Relaxed point defects in ThZrSb (P4/nmm)

Each is one defect in a periodic cell, named by the atoms that it adds and removes. Nearby atoms may have rearranged, and its site needn't be the most stable one. Unless it was free, the lattice is the bulk crystal's, which may come from another functional.

One Th vacancy (Sb16Th15Zr16, net moment 2 μB), relaxed in r2SCAN:
47
Lattice="0 -8.6961 8.6282 -8.6961 0 8.6282 -17.3922 -17.3922 17.2565" pbc="T T T"
Th -5.425 -5.425 5.522
Th -1.082 -5.44 5.533
Th -5.44 -1.082 5.533
Zr -5.438 -7.609 8.63
Zr -1.097 -7.609 8.632
Zr -7.609 -5.438 8.63
Zr -7.609 -1.097 8.632
Sb -9.78 -9.78 10.753
Sb -5.438 -9.78 10.753
Sb -9.78 -5.438 10.753
Sb -5.438 -5.438 10.753
Th -7.609 -7.609 11.731
Th -14.136 -14.136 14.161
Th -9.793 -14.121 14.15
Th -14.121 -9.793 14.15
Th -9.778 -9.778 14.161
Sb -11.957 -11.957 15.131
Sb -7.609 -11.965 15.124
Sb -11.965 -7.609 15.124
Zr -14.122 -16.305 17.26
Zr -9.78 -16.305 17.258
Zr -16.305 -14.122 17.26
Zr -11.961 -14.128 17.257
Zr -14.128 -11.961 17.257
Zr -9.786 -11.953 17.257
Zr -16.305 -9.78 17.258
Zr -11.953 -9.786 17.257
Sb -18.438 -18.438 19.402
Sb -14.173 -18.438 19.402
Sb -18.438 -14.173 19.402
Sb -14.173 -14.173 19.402
Th -11.957 -11.957 20.337
Th -11.944 -16.305 20.354
Th -16.305 -11.944 20.354
Th -18.489 -18.489 22.778
Sb -20.653 -20.653 23.759
Sb -16.305 -20.645 23.752
Sb -20.645 -16.305 23.752
Sb -16.305 -16.305 23.753
Zr -20.649 -22.824 25.885
Zr -18.482 -20.657 25.885
Zr -22.824 -20.649 25.885
Zr -20.657 -18.482 25.885
Th -20.666 -25.001 28.982
Th -25.001 -20.666 28.982
Th -20.653 -20.653 28.965
Sb -25.001 -25.001 32.421

One Zr vacancy (Sb16Th16Zr15), relaxed in r2SCAN:
47
Lattice="0 -8.6961 8.6282 -8.6961 0 8.6282 -17.3922 -17.3922 17.2565" pbc="T T T"
Sb -1.064 -1.092 2.099
Th -5.435 -5.412 5.528
Th -1.096 -5.436 5.52
Th -5.435 -1.085 5.544
Zr -5.435 -7.609 8.628
Zr -1.091 -7.609 8.61
Zr -7.596 -5.448 8.628
Zr -3.274 -5.448 8.628
Sb -9.806 -9.788 10.727
Sb -9.806 -5.43 10.727
Sb -5.435 -9.767 10.769
Sb -5.435 -5.451 10.769
Th -7.632 -7.609 11.729
Th -9.774 -14.132 14.148
Th -9.792 -9.782 14.148
Th -14.131 -14.133 14.173
Th -14.131 -9.806 14.156
Sb -11.973 -7.609 15.116
Sb -11.952 -11.98 15.158
Sb -7.614 -11.935 15.158
Zr -9.779 -16.305 17.238
Zr -16.221 -14.215 17.256
Zr -12.041 -14.215 17.256
Zr -14.131 -11.953 17.275
Zr -9.783 -11.957 17.256
Zr -16.292 -9.77 17.256
Zr -11.97 -9.77 17.256
Sb -14.131 -18.494 19.396
Sb -18.457 -14.126 19.355
Sb -14.131 -14.116 19.396
Th -16.303 -16.305 20.34
Th -11.959 -16.305 20.34
Th -16.304 -11.948 20.365
Th -11.958 -11.948 20.365
Th -18.47 -18.478 22.776
Sb -20.639 -16.305 23.745
Sb -16.289 -16.305 23.744
Sb -16.31 -20.676 23.786
Sb -20.648 -20.631 23.786
Zr -22.827 -20.657 25.903
Zr -18.479 -20.653 25.885
Zr -24.917 -18.395 25.885
Zr -20.737 -18.395 25.885
Th -20.63 -25.001 28.985
Th -25 -20.662 28.993
Th -20.654 -20.662 28.993
Sb -25.016 -25.001 32.374

One Sb vacancy (Sb15Th16Zr16, net moment 2.4 μB), relaxed in r2SCAN:
47
Lattice="0 -8.6961 8.6282 -8.6961 0 8.6282 -17.3922 -17.3922 17.2565" pbc="T T T"
Sb -1.089 -1.089 2.123
Th -1.083 -5.439 5.511
Th -5.439 -1.083 5.511
Th -5.479 -5.479 5.556
Zr -5.455 -7.609 8.567
Zr -7.609 -5.455 8.567
Zr -3.261 -5.444 8.619
Zr -5.444 -3.261 8.619
Sb -9.782 -9.782 10.729
Sb -5.436 -9.782 10.729
Sb -9.782 -5.436 10.729
Sb -5.436 -5.436 10.729
Th -7.609 -7.609 11.698
Th -14.135 -14.135 14.139
Th -9.779 -9.779 14.139
Th -9.74 -14.175 14.184
Th -14.175 -9.74 14.184
Sb -11.957 -11.957 15.122
Sb -7.609 -11.938 15.114
Sb -11.938 -7.609 15.114
Zr -14.142 -16.305 17.248
Zr -9.764 -16.305 17.195
Zr -16.305 -14.142 17.248
Zr -11.957 -14.14 17.247
Zr -14.14 -11.957 17.247
Zr -9.775 -11.957 17.247
Zr -16.305 -9.764 17.195
Zr -11.957 -9.775 17.247
Sb -14.129 -18.481 19.38
Sb -18.481 -14.129 19.38
Sb -14.129 -14.129 19.38
Th -16.305 -16.305 20.349
Th -11.962 -16.305 20.355
Th -16.305 -11.962 20.355
Th -11.957 -11.957 20.367
Th -18.436 -18.436 22.812
Sb -20.653 -20.653 23.75
Sb -16.305 -20.672 23.743
Sb -20.672 -16.305 23.743
Zr -18.468 -25.001 25.876
Zr -18.471 -20.653 25.875
Zr -25.001 -18.468 25.876
Zr -20.653 -18.471 25.875
Th -20.648 -25.001 28.983
Th -20.653 -20.653 28.996
Th -25.001 -20.648 28.983
Sb -25.001 -25.001 32.37
